Relaxed structures from a DFT study of an O vacancy holding one H in amorphous In-Ga-Zn oxide (In:Ga:Zn = 2:3:1)

They can include metastable forms and reference structures, such as a clean host or a free molecule. Learned potentials proposed many of the starting structures, and made any amorphous part.

A periodic cell (Ga36HIn24O101Zn12, charge -1), relaxed in HSE06:
174
Lattice="13.0351 0 0 0 13.0351 0 0 0 13.0351" pbc="T T T"
Ga 1.688 1.121 0.086
Ga 8.58 4.303 0.101
Ga 3.796 5.746 0.108
O 4.899 7.343 0.09
O 11.151 6.898 0.194
Ga 5.578 3.283 0.295
O 3.512 0.912 0.413
O 6.778 4.639 0.54
O 5.436 10.094 0.474
Ga 12.882 6.161 0.557
O 8.514 10.335 0.948
O 8.459 0.082 1.015
O 12.444 4.338 1.046
In 6.798 11.603 1.048
O 8.018 7.604 1.275
Ga 4.401 8.759 1.323
O 11.707 9.664 1.291
In 0.224 11.121 1.263
Zn 9.668 6.605 1.426
Ga 12.038 1.288 1.511
O 0.758 1.822 1.53
O 9.568 4.718 1.569
O 11.758 12.527 1.767
O 4.353 5.529 1.922
In 6.359 6.327 1.901
In 9.923 11.645 1.922
O 5.468 2.601 2.001
Ga 4.269 1.141 2.105
In 1.283 3.812 2.117
O 5.795 13.018 2.134
Zn 7.226 1.335 2.171
O 12.947 6.776 2.442
O 2.939 8.451 2.464
In 2.136 6.533 2.633
O 5.779 8.247 2.594
O 10.961 2.173 2.701
In 11.159 4.248 2.833
O 2.954 2.641 2.912
In 11.681 8.373 2.906
In 8.217 9.089 2.889
Zn 4.373 3.996 3.102
O 1.198 11.25 3.077
O 9.834 7.436 3.244
O 7.273 10.951 3.189
O 10.083 10.136 3.415
O 8.096 2.391 3.454
O 3.717 0.228 3.625
O 7.204 5.545 3.619
O 9.43 12.865 3.638
O 13.025 4.035 3.81
Ga 9.681 1.606 3.894
In 2.581 9.939 4.009
Zn 5.291 12.087 4.001
Ga 2.631 1.481 4.341
Zn 7.09 3.727 4.432
O 12.462 9.456 4.418
O 4.532 10.361 4.371
Zn 5.609 8.763 4.477
Ga 8.143 11.931 4.501
O 0.902 0.945 4.596
O 2.357 5.729 4.617
Ga 0.577 12.175 4.63
O 10.131 4.81 4.654
In 8.707 6.387 4.669
O 5.178 3.78 4.8
O 7.663 8.598 4.919
Ga 0.665 5.159 5.059
Ga 10.98 10.525 5.085
O 11.865 12.15 5.199
O 6.72 12.826 5.175
O 2.137 8.41 5.338
O 10.295 1.98 5.591
O 1.856 11.269 5.679
O 5.256 7.332 5.786
O 9.147 10.981 5.779
O 12.782 6.546 5.883
O 2.749 2.349 5.957
Zn 0.616 2.191 6.112
Ga 9.805 3.681 6.114
In 0.223 8.626 6.102
Ga 4.157 3.526 6.238
O 7.968 3.794 6.237
In 3.279 6.909 6.172
Ga 7.956 9.693 6.404
Zn 11.153 0.435 6.521
O 0.446 4.111 6.598
O 8.239 6.706 6.698
O 11.526 9.801 6.827
O 4.432 12.817 6.833
O 6.456 10.631 6.881
Ga 3.091 11.528 7.002
Ga 6.247 12.524 6.963
O 3.412 4.971 7.158
Ga 6.392 6.984 7.163
O 12.668 1.201 7.405
Ga 12.18 5.72 7.437
O 10.768 4.503 7.501
O 4.997 2.705 7.65
O 7.125 0.86 7.841
In 7.018 3.132 7.937
Ga 9.435 7.37 7.899
O 8.96 9.222 7.94
O 3.632 9.991 7.915
Zn 10.32 10.862 7.934
O 11.218 7.256 7.974
O 10.021 12.718 7.958
O 0.888 8.63 8.052
In 1.754 4.22 8.241
O 6.02 5.552 8.236
In 3.734 1.224 8.349
O 3.464 7.277 8.284
O 6.34 8.416 8.381
O 2.495 12.556 8.429
Ga 5.397 10.022 8.465
O 9.12 2.469 8.588
Ga 8.738 0.69 8.681
O 1.907 2.25 8.757
O 0.304 5.554 8.912
Ga 4.277 5.742 9.008
Ga 2.499 8.73 9.006
In 12.155 8.907 8.998
Ga 0.348 1.309 9.06
O 5.915 11.69 9.125
In 10.712 3.453 9.304
O 8.858 6.882 9.563
Zn 7.785 8.802 9.627
O 11.332 10.639 9.692
O 7.003 3.718 9.923
O 3.045 4.566 9.859
O 12.265 2.372 10.061
Ga 2.198 11.865 10.075
O 0.624 12.876 10.132
O 1.86 10.094 10.209
In 7.175 5.731 10.373
O 8.172 0.395 10.499
O 4.032 1.663 10.466
Ga 0.595 6.445 10.542
O 5.097 6.194 10.645
O 1.99 7.646 10.575
O 12.135 7.606 10.642
O 4.751 9.452 10.573
Ga 6.99 11.935 10.557
O 8.014 10.409 10.792
O 10.988 4.593 10.936
Zn 7.299 2.234 11.029
Zn 9.911 10.589 11.004
Ga 3.117 3.184 11.082
In 10.341 6.551 11.171
O 7.048 7.883 11.25
Ga 5.205 7.87 11.353
In 12.413 11.993 11.404
O 3.483 12.127 11.358
O 10.107 8.798 11.837
Ga 4.613 0.571 11.896
O 1.566 2.535 11.919
O 0.463 5.309 11.947
Ga 1.608 9.001 11.882
In 12.514 3.425 11.977
O 8.599 5.707 11.952
Ga 4.341 10.605 12.016
O 10.495 12.109 12.042
O 5.928 12.158 12.056
O 13.027 10.149 12.167
O 8.715 2.697 12.301
O 5.988 1.791 12.371
In 9.589 0.874 12.469
O 4.082 4.001 12.517
In 8.165 8.832 12.637
H 2.439 6.298 12.749
Ga 11.869 8.68 12.696
O 11.495 1.722 12.825
O 3.03 9.579 12.901
O 0.828 12.564 12.907
O 0.551 7.854 12.998

A periodic cell (Ga36HIn24O101Zn12, charge +1), relaxed in r2SCAN:
174
Lattice="13.0351 0 0 0 13.0351 0 0 0 13.0351" pbc="T T T"
Ga 1.664 1.079 0.027
O 0.953 7.888 0.101
Ga 8.578 4.302 0.159
O 5.653 9.853 0.238
Ga 5.517 3.335 0.285
O 11.355 6.972 0.256
O 3.487 0.875 0.381
O 6.746 4.681 0.532
Ga 3.32 5.564 0.551
Ga 0.006 6.166 0.606
H 1.352 8.247 0.919
O 8.568 10.32 0.944
O 8.427 0.082 0.972
O 12.536 4.362 1.039
In 6.806 11.547 1.038
Ga 4.282 8.757 1.131
Zn 9.683 6.66 1.316
O 11.85 9.632 1.269
In 0.268 11.172 1.261
O 7.973 7.61 1.357
Ga 12.023 1.299 1.484
O 0.77 1.751 1.512
O 9.626 4.774 1.568
O 11.783 12.541 1.757
In 9.938 11.685 1.864
O 5.438 2.598 1.985
In 1.32 3.732 2.046
In 6.317 6.309 1.987
Ga 4.273 1.111 2.057
Zn 7.226 1.329 2.122
O 5.79 12.982 2.097
O 4.295 5.567 2.185
O 2.716 8.711 2.232
O 0.172 6.837 2.447
O 5.485 8.184 2.497
O 10.986 2.185 2.703
In 11.178 4.254 2.842
O 2.927 2.689 2.934
In 11.766 8.367 2.901
In 8.39 9.105 2.899
In 2.244 6.875 3.058
O 1.223 11.368 3.07
Zn 4.414 3.951 3.208
O 9.945 7.397 3.198
O 7.284 10.901 3.183
O 8.11 2.408 3.381
O 10.204 10.144 3.371
O 3.723 0.246 3.604
O 9.437 12.864 3.599
O 0.072 4.111 3.717
O 7.231 5.528 3.66
Ga 9.68 1.609 3.877
In 2.626 10.065 3.936
Zn 5.317 12.126 3.997
Ga 2.639 1.488 4.353
Zn 7.139 3.696 4.441
Zn 5.642 8.778 4.374
O 12.545 9.481 4.41
O 4.572 10.394 4.378
Ga 8.163 11.922 4.477
O 0.914 0.948 4.633
O 2.418 5.554 4.647
Ga 0.558 12.186 4.647
O 10.22 4.809 4.679
In 8.781 6.371 4.66
O 5.244 3.684 4.865
O 7.687 8.557 4.861
O 2.183 8.227 4.986
Ga 0.671 5.101 5.106
Ga 11.02 10.516 5.095
O 6.759 12.868 5.13
O 11.852 12.16 5.205
O 10.293 1.969 5.579
O 5.287 7.343 5.707
O 9.176 10.937 5.73
O 1.817 11.165 5.683
O 12.851 6.555 5.917
O 2.778 2.305 5.997
Ga 9.847 3.673 6.14
In 0.344 8.662 6.069
Zn 0.637 2.129 6.178
O 8.013 3.817 6.216
In 3.335 6.879 6.178
Ga 4.181 3.492 6.281
Ga 7.978 9.654 6.374
Zn 11.104 0.42 6.524
O 0.404 4.051 6.605
O 8.309 6.719 6.698
O 6.485 10.644 6.8
O 4.449 12.809 6.781
O 11.59 9.797 6.855
Ga 6.271 12.551 6.912
Ga 3.112 11.522 6.952
Ga 6.435 6.921 7.078
O 3.378 4.936 7.163
O 12.604 1.181 7.421
O 10.759 4.558 7.53
Ga 12.165 5.78 7.474
O 4.99 2.729 7.741
O 3.67 9.957 7.806
O 7.09 0.869 7.853
In 7.013 3.256 7.938
O 8.956 9.251 7.946
O 6.007 5.421 8.026
Ga 9.438 7.413 7.954
O 1.005 8.572 8.007
Zn 10.303 10.827 7.95
O 9.989 12.684 7.961
O 11.226 7.277 8.129
In 3.712 1.22 8.329
In 1.704 4.197 8.255
O 3.528 7.247 8.254
O 6.372 8.37 8.292
Ga 5.45 9.986 8.321
O 2.459 12.555 8.342
O 9.121 2.483 8.55
Ga 8.718 0.704 8.656
O 1.864 2.223 8.741
O 0.317 5.605 8.929
Ga 4.305 5.623 8.895
Ga 2.64 8.745 8.99
In 12.281 8.96 8.993
Ga 0.286 1.327 9.067
O 5.916 11.602 9.126
In 10.657 3.508 9.346
O 8.81 6.949 9.63
Zn 7.668 8.732 9.684
O 11.305 10.611 9.746
O 2.984 4.588 9.866
O 7.095 3.775 9.96
Ga 2.177 11.914 10.011
O 12.244 2.431 10.067
O 1.792 10.137 10.083
O 0.597 12.895 10.12
O 8.169 0.396 10.506
O 3.989 1.707 10.467
O 5.116 6.058 10.509
Ga 0.697 6.479 10.53
O 4.567 9.292 10.458
Ga 7.005 11.924 10.531
In 7.201 5.746 10.554
O 2.1 7.69 10.596
O 12.263 7.707 10.771
O 7.949 10.338 10.831
O 11.069 4.7 10.94
Zn 7.277 2.252 11.039
Zn 9.85 10.519 11.047
Ga 3.083 3.224 11.098
In 10.373 6.637 11.168
O 3.537 12.127 11.211
Ga 4.912 7.675 11.304
O 6.812 7.803 11.327
In 12.371 11.932 11.341
Ga 1.706 9.159 11.758
Ga 4.479 10.606 11.837
Ga 4.588 0.584 11.856
O 1.53 2.547 11.924
O 10.006 8.736 11.912
In 12.545 3.47 11.965
O 0.64 5.389 11.992
O 5.903 12.132 12.037
O 8.683 5.788 12.089
O 0.021 10.073 12.108
O 10.473 12.04 12.099
O 8.707 2.724 12.306
In 9.582 0.87 12.421
O 5.942 1.832 12.358
O 3.937 4.048 12.623
Ga 11.818 8.732 12.638
In 7.901 8.852 12.68
O 11.486 1.751 12.801
O 3.09 9.785 12.836
O 0.843 12.508 12.812
O 4.259 7.187 13.016

A periodic cell (Ga36HIn24O101Zn12, charge +1), relaxed in HSE06:
174
Lattice="13.0351 0 0 0 13.0351 0 0 0 13.0351" pbc="T T T"
Ga 1.653 1.078 0.029
O 0.928 7.877 0.072
Ga 8.586 4.29 0.162
O 11.344 6.971 0.242
Ga 5.514 3.346 0.287
O 5.605 9.889 0.283
O 3.477 0.868 0.376
O 6.765 4.668 0.541
Ga 3.349 5.573 0.576
Ga 13.025 6.159 0.594
H 1.304 8.247 0.888
O 8.568 10.34 0.928
O 8.437 0.088 0.973
O 12.537 4.363 1.04
In 6.799 11.541 1.033
Ga 4.274 8.751 1.148
O 11.918 9.623 1.25
Zn 9.69 6.655 1.333
In 0.241 11.213 1.298
O 7.993 7.627 1.364
Ga 12.008 1.318 1.482
O 0.756 1.762 1.504
O 9.641 4.77 1.563
O 11.73 12.56 1.725
In 9.887 11.724 1.907
Ga 4.286 1.086 2.034
O 5.434 2.574 1.968
In 1.309 3.742 2.047
In 6.347 6.301 1.995
Zn 7.225 1.33 2.133
O 4.372 5.519 2.149
O 5.8 12.968 2.099
O 2.721 8.703 2.259
O 0.141 6.859 2.425
O 5.492 8.156 2.486
O 10.986 2.192 2.722
In 11.175 4.253 2.849
O 2.904 2.713 2.932
In 11.762 8.39 2.883
In 8.408 9.116 2.898
In 2.173 6.893 3.057
O 1.203 11.356 3.095
Zn 4.419 3.928 3.202
O 9.957 7.415 3.205
O 7.329 10.909 3.167
O 10.221 10.156 3.346
O 8.105 2.407 3.401
O 3.719 0.264 3.584
O 9.424 12.881 3.635
O 0.064 4.152 3.7
O 7.265 5.539 3.663
Ga 9.676 1.623 3.895
In 2.615 10.059 3.954
Zn 5.296 12.132 4.006
Ga 2.637 1.502 4.333
O 4.566 10.384 4.327
Zn 5.639 8.768 4.352
O 12.527 9.452 4.417
Zn 7.148 3.713 4.466
Ga 8.151 11.922 4.495
O 2.403 5.585 4.632
O 0.928 0.948 4.651
O 10.209 4.82 4.678
In 8.792 6.395 4.66
Ga 0.573 12.193 4.675
O 7.697 8.561 4.844
O 5.248 3.705 4.865
O 2.159 8.235 5.007
Ga 0.679 5.083 5.118
Ga 11.026 10.513 5.091
O 6.742 12.844 5.145
O 11.865 12.149 5.215
O 10.295 1.982 5.589
O 5.278 7.361 5.715
O 9.177 10.917 5.71
O 1.846 11.189 5.685
O 12.852 6.53 5.932
O 2.809 2.301 5.978
Ga 9.85 3.684 6.137
In 0.31 8.626 6.07
Zn 0.696 2.099 6.237
O 8.021 3.805 6.248
In 3.337 6.875 6.16
Ga 4.196 3.495 6.282
Ga 7.978 9.648 6.365
Zn 11.112 0.427 6.531
O 0.433 4.034 6.606
O 8.299 6.731 6.689
O 11.571 9.774 6.838
O 6.486 10.632 6.794
O 4.455 12.805 6.811
Ga 6.272 12.541 6.936
Ga 3.114 11.531 6.976
O 3.375 4.939 7.145
Ga 6.425 6.926 7.079
O 12.621 1.148 7.441
O 10.781 4.526 7.533
Ga 12.161 5.766 7.483
O 5.001 2.722 7.734
O 7.103 0.87 7.847
O 3.671 9.963 7.819
O 8.943 9.242 7.937
Zn 10.302 10.823 7.936
O 9.967 12.678 7.941
In 7.016 3.244 7.953
O 5.984 5.424 8.005
Ga 9.417 7.413 7.959
O 0.968 8.596 8.002
O 11.205 7.261 8.107
O 3.495 7.244 8.233
In 3.714 1.235 8.33
In 1.721 4.212 8.255
O 6.362 8.366 8.303
Ga 5.451 9.985 8.318
O 2.471 12.572 8.358
O 9.115 2.474 8.615
Ga 8.717 0.696 8.668
O 1.859 2.23 8.69
O 0.322 5.596 8.923
Ga 4.308 5.644 8.893
Ga 2.607 8.74 8.964
In 12.244 8.931 8.983
Ga 0.303 1.32 9.082
O 5.948 11.594 9.11
In 10.678 3.486 9.344
O 8.806 6.945 9.636
Zn 7.653 8.725 9.7
O 11.302 10.59 9.717
O 3.012 4.575 9.853
O 7.083 3.789 9.959
Ga 2.202 11.916 10.017
O 12.263 2.431 10.07
O 1.838 10.143 10.076
O 0.622 12.897 10.144
O 8.158 0.386 10.505
O 3.962 1.7 10.464
O 5.139 6.099 10.49
Ga 0.676 6.474 10.527
O 4.608 9.305 10.499
Ga 7.003 11.912 10.54
In 7.206 5.746 10.566
O 2.062 7.696 10.568
O 12.232 7.678 10.746
O 7.956 10.334 10.834
O 11.064 4.686 10.927
Zn 7.287 2.257 11.037
Zn 9.858 10.528 11.035
Ga 3.09 3.229 11.109
In 10.369 6.617 11.174
O 3.545 12.125 11.23
Ga 4.941 7.692 11.329
In 12.391 11.905 11.322
O 6.838 7.801 11.371
Ga 1.706 9.16 11.737
Ga 4.586 0.588 11.852
O 1.532 2.546 11.925
O 10.023 8.741 11.908
Ga 4.462 10.603 11.871
In 12.545 3.472 11.963
O 0.619 5.383 11.983
O 0.011 10.049 12.04
O 5.909 12.139 12.04
O 10.492 12.085 12.011
O 8.689 5.767 12.083
O 5.917 1.858 12.333
O 8.698 2.705 12.325
In 9.591 0.869 12.422
O 3.939 4.062 12.621
Ga 11.838 8.722 12.622
In 7.961 8.849 12.682
O 11.465 1.789 12.815
O 3.063 9.771 12.84
O 0.819 12.504 12.835
O 4.245 7.198 13.015

A periodic cell (Ga36HIn24O101Zn12, charge +1), relaxed in r2SCAN:
174
Lattice="13.0351 0 0 0 13.0351 0 0 0 13.0351" pbc="T T T"
Ga 8.516 4.351 0.032
Ga 1.677 1.132 0.102
O 0.6 7.899 0.065
O 6.489 4.702 0.246
O 11.177 6.912 0.225
Ga 5.52 3.052 0.273
O 5.582 9.865 0.327
O 3.512 0.897 0.405
Ga 12.925 6.206 0.593
O 8.405 0.028 0.99
O 8.532 10.274 0.976
In 6.787 11.513 1.047
O 12.465 4.398 1.089
Ga 4.268 8.743 1.22
O 7.928 7.589 1.301
O 11.642 9.735 1.269
In 0.251 11.134 1.264
Zn 9.643 6.63 1.386
Ga 12.04 1.314 1.522
O 0.758 1.876 1.53
O 9.431 4.74 1.555
O 4.487 5.263 1.784
In 9.994 11.616 1.816
O 11.809 12.559 1.827
H 3.608 5.686 1.885
O 5.504 2.505 2.01
In 6.366 6.344 2.031
Ga 4.264 1.038 2.109
O 5.771 12.922 2.138
Zn 7.268 1.218 2.209
In 1.306 3.856 2.171
O 2.77 8.677 2.352
O 12.842 6.825 2.523
O 5.478 8.129 2.592
O 10.947 2.207 2.694
In 11.115 4.287 2.814
O 2.95 2.648 2.949
In 11.602 8.469 2.922
In 8.296 9.104 2.912
In 1.885 6.888 2.969
O 1.21 11.354 3.072
Zn 4.466 3.842 3.164
O 9.787 7.431 3.225
O 7.221 10.892 3.219
O 10.115 10.153 3.432
O 8.098 2.344 3.463
O 9.427 12.85 3.561
O 3.714 0.208 3.668
O 7.19 5.474 3.667
O 13.007 4.045 3.819
Ga 9.709 1.58 3.902
In 2.587 10.04 3.989
Zn 5.312 12.065 4.042
Ga 2.641 1.479 4.39
O 12.486 9.527 4.421
Zn 7.136 3.646 4.481
Zn 5.588 8.765 4.464
O 4.529 10.37 4.487
Ga 8.157 11.931 4.464
O 0.899 0.966 4.612
Ga 0.539 12.196 4.63
O 10.136 4.823 4.655
O 2.355 5.62 4.686
In 8.695 6.381 4.704
O 5.229 3.741 4.861
O 7.634 8.564 4.905
Ga 0.628 5.114 5.122
O 2.07 8.257 5.053
Ga 10.989 10.57 5.127
O 11.836 12.21 5.214
O 6.75 12.857 5.153
O 10.319 1.983 5.604
O 1.794 11.213 5.691
O 5.246 7.311 5.78
O 9.147 10.989 5.765
O 12.785 6.546 5.922
O 2.769 2.303 6.045
Zn 0.546 2.18 6.089
Ga 9.842 3.693 6.126
In 0.241 8.65 6.088
In 3.259 6.902 6.187
Ga 4.17 3.506 6.278
O 7.999 3.815 6.259
Ga 7.956 9.697 6.38
Zn 11.152 0.447 6.574
O 0.406 4.06 6.64
O 8.252 6.723 6.736
O 6.451 10.635 6.839
O 4.441 12.796 6.794
O 11.574 9.844 6.865
Ga 6.268 12.528 6.939
Ga 3.087 11.512 6.964
O 3.433 4.957 7.206
Ga 6.393 7.009 7.164
O 12.666 1.228 7.447
O 10.744 4.569 7.53
Ga 12.166 5.786 7.504
O 5.012 2.718 7.706
O 7.15 0.844 7.847
In 7.054 3.086 7.944
Ga 9.479 7.425 7.899
O 8.964 9.263 7.93
O 3.628 9.963 7.855
O 0.974 8.545 8.014
Zn 10.328 10.841 7.993
O 10.05 12.699 8
O 11.259 7.33 8.057
In 3.721 1.191 8.296
In 1.718 4.204 8.252
O 6.047 5.611 8.315
O 3.525 7.265 8.311
O 6.349 8.432 8.375
Ga 5.397 10.031 8.404
O 2.451 12.538 8.377
O 9.131 2.459 8.625
Ga 8.761 0.671 8.705
O 1.935 2.27 8.925
O 0.302 5.567 8.963
Ga 4.26 5.659 8.97
Ga 2.564 8.729 9.031
Ga 0.333 1.336 9.106
In 12.297 8.988 9.051
O 5.916 11.684 9.11
In 10.707 3.5 9.335
O 8.886 6.952 9.569
Zn 7.796 8.827 9.612
O 11.326 10.653 9.769
O 6.992 3.72 9.936
O 3.008 4.588 9.887
Ga 2.133 11.844 10.027
O 12.255 2.412 10.095
O 0.58 12.868 10.122
O 1.738 10.07 10.153
In 7.236 5.752 10.282
O 4.064 1.603 10.411
O 4.621 9.434 10.438
O 8.175 0.378 10.529
Ga 6.989 11.922 10.547
Ga 0.661 6.455 10.585
O 2.089 7.639 10.643
O 12.221 7.672 10.718
O 5.064 6.073 10.755
O 7.993 10.385 10.829
Ga 3.012 3.057 10.937
Zn 7.259 2.209 10.999
O 10.982 4.643 10.99
Zn 9.9 10.557 11.08
In 10.363 6.621 11.18
O 6.937 7.854 11.186
Ga 5.099 7.899 11.259
O 3.433 12.087 11.299
In 12.374 12.017 11.437
Ga 4.56 0.501 11.844
O 1.518 2.49 11.889
O 10.044 8.759 11.878
Ga 1.611 9.022 11.903
Ga 4.406 10.608 11.932
In 12.527 3.458 12.008
O 0.563 5.334 12.012
O 8.567 5.788 11.957
O 5.857 12.046 12.032
O 0.01 10.161 12.194
O 10.465 12.058 12.187
O 6.011 1.616 12.345
O 8.599 2.703 12.35
O 4.03 3.811 12.438
In 9.55 0.887 12.481
Ga 4.733 5.482 12.567
In 8.019 8.821 12.629
Ga 11.874 8.695 12.706
O 11.461 1.745 12.834
O 3.078 9.642 12.861
O 0.827 12.581 12.901
O 4.614 7.276 12.986

A periodic cell (Ga36HIn24O101Zn12, charge +1), relaxed in HSE06:
174
Lattice="13.0351 0 0 0 13.0351 0 0 0 13.0351" pbc="T T T"
Ga 8.515 4.337 0.028
O 0.576 7.853 0.039
Ga 1.672 1.115 0.088
O 6.505 4.68 0.218
O 11.137 6.893 0.202
Ga 5.514 3.056 0.258
O 3.508 0.892 0.396
O 5.489 9.923 0.412
Ga 12.867 6.17 0.55
O 8.423 0.018 0.988
O 8.541 10.279 0.967
O 12.449 4.367 1.071
In 6.784 11.489 1.058
O 7.936 7.604 1.323
Ga 4.222 8.739 1.265
O 11.685 9.699 1.282
In 0.222 11.143 1.282
Zn 9.639 6.618 1.415
Ga 12.026 1.318 1.511
O 0.749 1.862 1.512
O 9.439 4.73 1.545
O 4.563 5.238 1.782
O 11.768 12.562 1.791
H 3.69 5.659 1.855
In 9.951 11.649 1.868
O 5.49 2.483 1.983
Ga 4.299 1.001 2.069
In 6.373 6.376 2.06
O 5.798 12.91 2.146
Zn 7.288 1.207 2.212
In 1.265 3.835 2.155
O 2.73 8.59 2.419
O 12.799 6.793 2.479
O 5.448 8.113 2.602
O 10.955 2.206 2.708
In 1.873 6.727 2.701
In 11.108 4.279 2.808
In 11.639 8.456 2.933
In 8.341 9.117 2.924
O 2.903 2.73 2.954
O 1.192 11.331 3.08
Zn 4.481 3.813 3.154
O 9.809 7.449 3.236
O 7.271 10.889 3.205
O 10.146 10.168 3.423
O 8.097 2.349 3.466
O 3.719 0.272 3.642
O 9.402 12.868 3.586
O 7.226 5.493 3.66
O 12.996 4.098 3.799
Ga 9.707 1.595 3.911
In 2.542 9.998 4.03
Zn 5.272 12.085 4.059
Ga 2.63 1.527 4.357
O 12.495 9.491 4.438
O 4.508 10.37 4.379
Zn 7.152 3.668 4.492
Zn 5.583 8.78 4.457
Ga 8.142 11.93 4.482
O 0.897 1.003 4.592
O 10.12 4.827 4.644
O 2.289 5.794 4.623
Ga 0.563 12.231 4.628
In 8.708 6.404 4.705
O 5.24 3.762 4.854
O 7.649 8.571 4.893
Ga 0.62 5.182 5.091
Ga 11.011 10.566 5.12
O 11.859 12.203 5.212
O 6.727 12.832 5.167
O 2.126 8.436 5.345
O 10.321 1.991 5.604
O 1.837 11.312 5.675
O 5.255 7.336 5.792
O 9.146 10.978 5.751
O 12.739 6.563 5.926
O 2.792 2.323 6.018
Zn 0.576 2.204 6.099
Ga 9.847 3.698 6.115
In 0.217 8.64 6.135
In 3.268 6.937 6.174
Ga 4.19 3.519 6.274
O 8.009 3.799 6.279
Ga 7.956 9.698 6.375
Zn 11.17 0.451 6.57
O 0.453 4.1 6.599
O 8.242 6.733 6.727
O 11.543 9.822 6.844
O 6.438 10.616 6.828
O 4.446 12.798 6.832
Ga 3.076 11.532 6.994
Ga 6.265 12.512 6.961
O 3.438 4.982 7.168
Ga 6.387 7.025 7.176
O 12.684 1.238 7.44
O 10.774 4.53 7.521
Ga 12.164 5.776 7.501
O 5.027 2.715 7.691
O 7.171 0.828 7.84
In 7.071 3.042 7.942
Ga 9.452 7.427 7.905
O 8.946 9.257 7.927
O 3.616 9.995 7.904
Zn 10.333 10.838 7.977
O 10.052 12.693 7.982
O 11.226 7.302 8.063
O 0.91 8.565 8.078
In 1.743 4.225 8.224
In 3.721 1.215 8.296
O 6.034 5.643 8.333
O 3.5 7.277 8.316
O 6.336 8.439 8.399
Ga 5.391 10.033 8.411
O 2.462 12.564 8.405
Ga 8.77 0.649 8.715
O 9.135 2.434 8.662
O 1.932 2.289 8.881
O 0.31 5.554 8.945
Ga 4.257 5.699 8.977
Ga 2.525 8.728 9.033
Ga 0.354 1.325 9.097
In 12.229 8.936 9.078
O 5.958 11.67 9.101
In 10.726 3.466 9.315
O 8.869 6.948 9.574
Zn 7.781 8.825 9.633
O 11.32 10.628 9.749
O 7.007 3.717 9.911
O 3.033 4.58 9.86
Ga 2.157 11.845 10.041
O 12.263 2.389 10.085
O 0.596 12.864 10.129
O 1.791 10.076 10.192
In 7.232 5.74 10.272
O 4.036 1.6 10.41
O 8.172 0.361 10.526
O 4.66 9.45 10.509
Ga 0.643 6.436 10.575
O 2.05 7.631 10.638
Ga 6.989 11.905 10.568
O 12.189 7.618 10.712
O 5.083 6.099 10.768
O 8.003 10.379 10.842
Ga 3.022 3.073 10.947
Zn 7.281 2.212 10.992
O 10.974 4.612 10.96
Zn 9.904 10.572 11.076
In 10.353 6.582 11.172
O 6.968 7.856 11.24
Ga 5.137 7.918 11.309
O 3.435 12.087 11.334
In 12.399 11.98 11.416
Ga 4.566 0.498 11.835
O 1.526 2.484 11.885
O 8.569 5.757 11.935
O 10.073 8.764 11.866
Ga 1.598 9.003 11.903
In 12.517 3.432 11.983
O 0.529 5.302 11.988
Ga 4.372 10.602 11.99
O 5.865 12.046 12.045
O 10.491 12.098 12.11
O 13.03 10.133 12.181
O 5.994 1.633 12.313
O 8.594 2.679 12.372
O 4.033 3.837 12.435
In 9.559 0.878 12.477
Ga 4.778 5.49 12.565
In 8.099 8.802 12.638
Ga 11.871 8.677 12.714
O 11.442 1.766 12.84
O 3.036 9.612 12.899
O 0.811 12.565 12.911
O 4.627 7.274 13.015
